Relaxed structures: Im-3m Li(111) on P6/mmm VB2(10-12)

5 cells of Li(111) on 6 of VB2(10-12), with [1-21] along [5-4-1-3]; the film is strained by +3.2% and −0.7% in the plane and −0.4% along its normal. The learned potential PET-MAD placed the film on the substrate, for up to three pairs of terminations. DFT then relaxed up to 6 Å on each side of the interface, with the rest of the substrate held and the rest of the film rigid, and the same atoms of each slab alone.

The interface (B96Li60V48), relaxed in r2SCAN+rVV10:
204
Lattice="5.9712 5.9825 0 -11.9423 5.9825 0 0 0 34.56" pbc="T T F"
V -0.001 0.031 6.891
V -8.958 6.013 6.891
V -5.972 6.013 6.891
V -2.987 6.013 6.891
V -0.001 6.013 6.891
V 2.985 6.013 6.891
B -5.972 3.776 7.173
B -2.987 3.776 7.173
B -0.001 3.776 7.173
B 2.985 3.776 7.173
B -5.972 9.759 7.173
B -2.987 9.759 7.173
B -7.466 4.508 7.351
B -4.48 4.508 7.351
B -1.495 4.508 7.351
B 1.491 4.508 7.351
B 4.477 4.508 7.351
B -4.48 10.491 7.351
V -4.479 2.353 8.087
V -1.494 2.353 8.087
V 1.492 2.353 8.087
V -7.465 8.335 8.087
V -4.479 8.335 8.087
V -1.493 8.335 8.087
B -10.45 6.046 8.409
B -7.465 6.046 8.409
B -4.479 6.046 8.409
B -1.494 6.046 8.409
B 1.492 6.046 8.409
B 4.477 6.046 8.409
B -0.001 0.824 8.857
B -8.958 6.807 8.857
B -5.972 6.807 8.857
B -2.987 6.807 8.857
B -0.001 6.807 8.857
B 2.985 6.807 8.857
V -8.957 4.548 9.359
V -5.971 4.548 9.359
V -2.985 4.548 9.359
V 0 4.547 9.359
V 2.986 4.548 9.359
V -5.971 10.53 9.359
B -2.986 2.311 9.748
B -0.001 2.311 9.748
B -8.957 8.293 9.748
B -5.972 8.293 9.748
B -2.986 8.293 9.748
B -0.001 8.293 9.748
B -4.479 3.057 10.175
B -1.493 3.057 10.175
B 1.492 3.057 10.175
B -7.464 9.04 10.175
B -4.479 9.039 10.175
B -1.493 9.039 10.175
V -1.493 0.797 10.606
V -10.45 6.779 10.606
V -7.464 6.779 10.606
V -4.479 6.779 10.606
V -1.493 6.779 10.606
V 1.492 6.779 10.606
B -7.464 4.539 11.043
B -4.479 4.539 11.043
B -1.493 4.539 11.043
B 1.492 4.539 11.043
B 4.478 4.539 11.043
B -4.479 10.522 11.043
B -8.957 5.271 11.475
B -5.971 5.271 11.475
B -2.986 5.271 11.475
B 0 5.271 11.475
B 2.986 5.271 11.475
B -5.971 11.254 11.475
V -5.97 3.019 11.915
V -2.985 3.018 11.923
V 0 3.02 11.928
V 2.982 3.02 11.925
V -5.974 9.002 11.919
V -2.988 9 11.915
B -8.961 6.762 12.348
B -5.975 6.762 12.345
B -2.987 6.761 12.345
B -0.001 6.76 12.346
B -0.002 0.779 12.352
B 2.985 6.761 12.351
B -1.492 1.525 12.786
B 1.492 1.525 12.785
B -7.468 7.508 12.776
B -4.478 7.506 12.771
B -1.494 7.507 12.77
B 1.495 7.507 12.777
V -10.451 5.269 13.191
V -7.466 5.271 13.187
V -4.473 5.269 13.189
V -1.491 5.268 13.199
V 1.494 5.266 13.201
V 4.474 5.265 13.199
B -4.476 3.017 13.644
B -4.483 8.995 13.639
B -1.496 9 13.635
B -1.491 3.015 13.662
B 1.492 3.013 13.667
B -7.47 8.996 13.653
B -5.971 3.774 14.063
B -2.982 3.773 14.086
B 0.002 3.772 14.096
B 2.983 3.769 14.096
B -5.977 9.752 14.071
B -2.989 9.755 14.067
V -2.985 1.528 14.517
V 0.002 1.521 14.518
V -8.955 7.506 14.518
V -5.972 7.5 14.483
V -2.988 7.511 14.503
V -0.007 7.51 14.481
B 2.978 5.249 15.024
B -8.959 5.254 14.997
B -5.967 5.253 14.998
B -2.98 5.256 15.012
B -0.002 5.255 15.03
B -5.975 11.23 15.012
B -7.456 5.992 15.429
B -4.478 5.992 15.441
B -1.49 6.011 15.448
B 4.474 5.984 15.447
B -10.449 5.98 15.462
B 1.484 6.003 15.452
V -4.485 3.698 15.688
V -1.488 3.688 15.719
V 1.486 3.68 15.727
V -7.457 9.66 15.712
V -4.493 9.664 15.669
V -1.501 9.685 15.666
B -1.499 1.546 16.269
B 1.505 1.536 16.305
B -7.444 7.519 16.289
B -4.474 7.53 16.284
B -1.502 7.565 16.288
B 1.48 7.557 16.271
B -5.952 8.259 16.628
B -0.012 8.311 16.563
B -2.994 2.31 16.684
B 0.003 2.26 16.683
B -8.943 8.273 16.701
B -3.001 8.315 16.66
Li -8.887 6.013 17.102
Li -2.949 6.07 17.082
Li 2.936 6.066 17.104
Li -5.967 5.822 17.176
Li -0.01 6.096 17.179
Li -6.001 11.872 17.164
Li -1.427 8.659 18.297
Li -1.493 1.786 18.41
Li -2.825 3.936 18.396
Li 0.015 3.856 18.378
Li -7.289 8.069 18.403
Li 1.223 8.323 18.379
Li -3.871 9.956 18.381
Li 2.886 3.997 18.515
Li -4.521 7.551 18.548
Li 1.541 1.626 18.56
Li -7.478 5.345 19.855
Li -1.788 6.3 19.853
Li -6.329 10.408 19.88
Li 2.573 6.806 20.114
Li -4.595 4.869 20.512
Li 0.587 4.863 20.823
Li -0.361 1.267 20.855
Li -8.63 8.143 20.896
Li -3.098 8.858 20.932
Li -2.024 3.543 21.383
Li -5.643 7.479 21.441
Li -0.157 8.357 21.48
Li -9.959 5.674 21.567
Li 3.376 4.828 21.908
Li 1.151 2.771 22.843
Li -7.209 5.164 22.843
Li -2.432 6.36 22.843
Li 2.345 7.557 22.843
Li -6.014 9.95 22.843
Li -0.858 0.763 23.713
Li -4.441 4.352 23.713
Li 0.336 5.549 23.713
Li -8.023 7.942 23.713
Li -3.246 9.138 23.713
Li -1.667 3.543 24.835
Li 3.11 4.739 24.835
Li -10.027 5.936 24.835
Li -5.25 7.132 24.835
Li -0.473 8.329 24.835
Li 1.111 2.738 25.871
Li -7.248 5.131 25.871
Li -2.471 6.327 25.871
Li 2.306 7.524 25.871
Li -6.054 9.917 25.871
Li -0.903 0.714 26.524
Li -4.486 4.303 26.524
Li 0.291 5.5 26.524
Li -8.068 7.893 26.524
Li -3.291 9.089 26.524
Li -1.72 3.48 27.826
Li 3.057 4.676 27.826
Li -10.08 5.873 27.826
Li -5.303 7.069 27.826
Li -0.526 8.266 27.826

The strained slab of Im-3m Li(111) alone (Li60), relaxed in r2SCAN+rVV10:
60
Lattice="5.9712 5.9825 0 -11.9423 5.9825 0 0 0 25.6" pbc="T T F"
Li 1.222 2.929 7.295
Li -7.138 5.322 7.295
Li -2.361 6.518 7.295
Li 2.416 7.715 7.295
Li -5.944 10.108 7.295
Li -0.786 0.912 8.56
Li -4.369 4.501 8.56
Li 0.408 5.698 8.56
Li -7.952 8.091 8.56
Li -3.175 9.287 8.56
Li -1.6 3.682 9.22
Li 3.177 4.879 9.22
Li -9.96 6.075 9.22
Li -5.183 7.272 9.22
Li -0.406 8.468 9.22
Li 1.172 2.871 10.306
Li -7.187 5.264 10.306
Li -2.41 6.461 10.306
Li 2.367 7.657 10.306
Li -5.993 10.05 10.306
Li -0.842 0.854 11.375
Li -4.425 4.443 11.375
Li 0.352 5.64 11.375
Li -8.008 8.033 11.375
Li -3.231 9.229 11.375
Li -1.659 3.628 12.257
Li 3.118 4.824 12.257
Li -10.019 6.021 12.257
Li -5.242 7.217 12.257
Li -0.465 8.414 12.257
Li 1.11 2.816 13.322
Li -7.25 5.209 13.322
Li -2.473 6.405 13.322
Li 2.304 7.602 13.322
Li -6.056 9.995 13.322
Li -0.899 0.808 14.192
Li -4.482 4.397 14.192
Li 0.295 5.594 14.192
Li -8.065 7.987 14.192
Li -3.288 9.183 14.192
Li -1.708 3.588 15.315
Li 3.069 4.784 15.315
Li -10.068 5.981 15.315
Li -5.291 7.177 15.315
Li -0.514 8.374 15.315
Li 1.07 2.783 16.35
Li -7.29 5.176 16.35
Li -2.513 6.372 16.35
Li 2.264 7.569 16.35
Li -6.095 9.962 16.35
Li -0.944 0.759 17.003
Li -4.527 4.348 17.003
Li 0.25 5.545 17.003
Li -8.11 7.938 17.003
Li -3.333 9.134 17.003
Li -1.762 3.525 18.305
Li 3.015 4.722 18.305
Li -10.121 5.918 18.305
Li -5.344 7.115 18.305
Li -0.567 8.311 18.305

The interface (B96Li60V48), relaxed in r2SCAN+rVV10:
204
Lattice="5.9712 5.9825 0 -11.9423 5.9825 0 0 0 34.56" pbc="T T F"
B -5.971 3.698 6.74
B -2.985 3.698 6.74
B 0.001 3.698 6.74
B 2.986 3.698 6.74
B -5.971 9.681 6.74
B -2.985 9.681 6.74
B -7.463 4.518 6.96
B -4.478 4.518 6.96
B -1.492 4.518 6.96
B 1.493 4.518 6.96
B 4.479 4.518 6.96
B -4.478 10.501 6.96
V -4.479 2.404 7.544
V -1.494 2.404 7.544
V 1.492 2.404 7.544
V -7.465 8.386 7.544
V -4.479 8.386 7.544
V -1.494 8.386 7.544
B -10.45 6.064 7.707
B -7.464 6.064 7.707
B -4.479 6.064 7.707
B -1.493 6.064 7.707
B 1.493 6.064 7.707
B 4.478 6.064 7.707
B 0 0.807 8.174
B -8.957 6.79 8.174
B -5.972 6.79 8.174
B -2.986 6.79 8.174
B 0 6.79 8.174
B 2.985 6.79 8.174
V -8.956 4.554 8.778
V -5.971 4.554 8.778
V -2.985 4.554 8.778
V 0.001 4.554 8.778
V 2.986 4.554 8.778
V -5.971 10.537 8.778
B -2.986 2.274 9.176
B 0 2.274 9.176
B -8.957 8.256 9.176
B -5.971 8.256 9.176
B -2.986 8.256 9.176
B 0 8.256 9.176
B -4.478 3.039 9.611
B -1.493 3.039 9.611
B 1.493 3.039 9.611
B -7.464 9.022 9.611
B -4.478 9.022 9.611
B -1.493 9.022 9.611
V -1.493 0.786 10.033
V -10.45 6.769 10.033
V -7.464 6.769 10.033
V -4.478 6.769 10.033
V -1.493 6.769 10.033
V 1.493 6.769 10.033
B -7.464 4.54 10.466
B -4.479 4.54 10.466
B -1.493 4.54 10.466
B 1.492 4.54 10.466
B 4.478 4.54 10.466
B -4.479 10.522 10.466
B -8.957 5.282 10.893
B -5.971 5.282 10.893
B -2.986 5.282 10.893
B 0 5.282 10.893
B 2.986 5.282 10.893
B -5.971 11.265 10.893
V -5.971 3.025 11.324
V -2.986 3.025 11.324
V 0 3.025 11.324
V 2.986 3.025 11.324
V -5.971 9.008 11.324
V -2.986 9.008 11.324
B -0.002 0.776 11.769
B -8.959 6.76 11.769
B -5.972 6.761 11.765
B -2.986 6.761 11.766
B -0.001 6.76 11.767
B 2.984 6.759 11.768
B -1.493 1.514 12.196
B 1.492 1.514 12.197
B -7.466 7.497 12.195
B -4.477 7.498 12.196
B -1.492 7.498 12.193
B 1.492 7.497 12.196
V 1.488 5.247 12.625
V 4.476 5.248 12.625
V -10.452 5.253 12.632
V -7.466 5.257 12.627
V -4.481 5.252 12.627
V -1.497 5.253 12.629
B -4.479 3.004 13.065
B -1.496 3.001 13.068
B 1.487 2.999 13.068
B -7.468 8.984 13.065
B -4.477 8.987 13.066
B -1.491 8.986 13.063
B -5.967 3.748 13.497
B -2.986 3.745 13.503
B -0.005 3.742 13.502
B 2.98 3.74 13.502
B -5.971 9.726 13.499
B -2.984 9.731 13.5
V -2.988 1.502 13.909
V 0 1.499 13.917
V -8.964 7.488 13.915
V -5.974 7.49 13.9
V -2.984 7.489 13.903
V 0 7.489 13.906
B -8.951 5.236 14.394
B -5.973 5.236 14.395
B -2.986 5.235 14.389
B -0.011 5.233 14.38
B 2.977 5.227 14.378
B -5.968 11.208 14.383
B -10.444 5.979 14.847
B -7.462 5.987 14.835
B -4.481 5.982 14.824
B -1.496 5.988 14.836
B 1.488 5.976 14.813
B 4.475 5.973 14.815
V -7.475 9.704 15.148
V -1.476 9.688 15.123
V -4.48 3.706 15.156
V -1.501 3.704 15.159
V 1.474 3.708 15.154
V -4.465 9.703 15.161
B -1.495 1.529 15.739
B 1.488 1.537 15.804
B -4.484 7.538 15.755
B 1.489 7.521 15.752
B -7.468 7.552 15.794
B -1.496 7.545 15.887
B -2.988 2.257 16.137
B -0.008 2.26 16.144
B -2.998 8.249 16.093
B -8.971 8.269 16.147
B -5.964 8.27 16.064
B 0.004 8.252 16.132
V -0.022 0.051 16.379
V -8.934 6.069 16.403
V -5.969 6.097 16.393
V -3.007 6.077 16.374
V 0.008 6.057 16.363
V 2.982 6.059 16.37
Li -2.328 9.677 17.629
Li -1.489 1.771 17.818
Li -5.773 3.887 17.788
Li -2.999 3.92 17.798
Li -0.314 3.94 17.845
Li -7.329 8.435 17.787
Li 2.315 4.042 17.895
Li 1.463 7.705 17.873
Li -4.524 8.011 17.867
Li 1.486 1.63 18.014
Li -1.521 7.18 18.388
Li -4.687 10.724 18.511
Li 4.622 5.144 18.83
Li -7.412 5.95 19.007
Li -4.335 5.694 19.514
Li 0.649 5.743 19.752
Li -3.009 1.558 19.87
Li -0.181 1.482 20.172
Li -8.634 8.501 20.257
Li -2.799 9.31 20.299
Li -5.84 2.956 20.638
Li -1.808 4.127 20.602
Li -5.606 8.138 20.646
Li -9.791 6.069 20.835
Li 3.147 5.2 21.149
Li -2.377 6.909 21.805
Li -6.069 10.62 21.83
Li 0.998 3.39 21.862
Li -7.074 5.688 21.94
Li -3.563 2.191 22.283
Li -0.869 1.361 22.938
Li -4.451 4.95 22.938
Li 0.326 6.147 22.938
Li -8.034 8.54 22.938
Li -3.257 9.736 22.938
Li -1.684 4.139 23.807
Li 3.094 5.335 23.807
Li -10.043 6.532 23.807
Li -5.266 7.728 23.807
Li -0.489 8.925 23.807
Li -3.687 2.133 24.93
Li 1.09 3.329 24.93
Li -7.269 5.722 24.93
Li -2.492 6.919 24.93
Li -6.075 10.508 24.93
Li -0.908 1.328 25.965
Li -4.491 4.917 25.965
Li 0.286 6.114 25.965
Li -8.074 8.507 25.965
Li -3.297 9.703 25.965
Li -1.728 4.09 26.618
Li 3.049 5.286 26.618
Li -10.088 6.483 26.618
Li -5.311 7.679 26.618
Li -0.534 8.876 26.618
Li -3.74 2.07 27.92
Li 1.037 3.266 27.92
Li -7.323 5.66 27.92
Li -2.546 6.856 27.92
Li -6.128 10.445 27.92
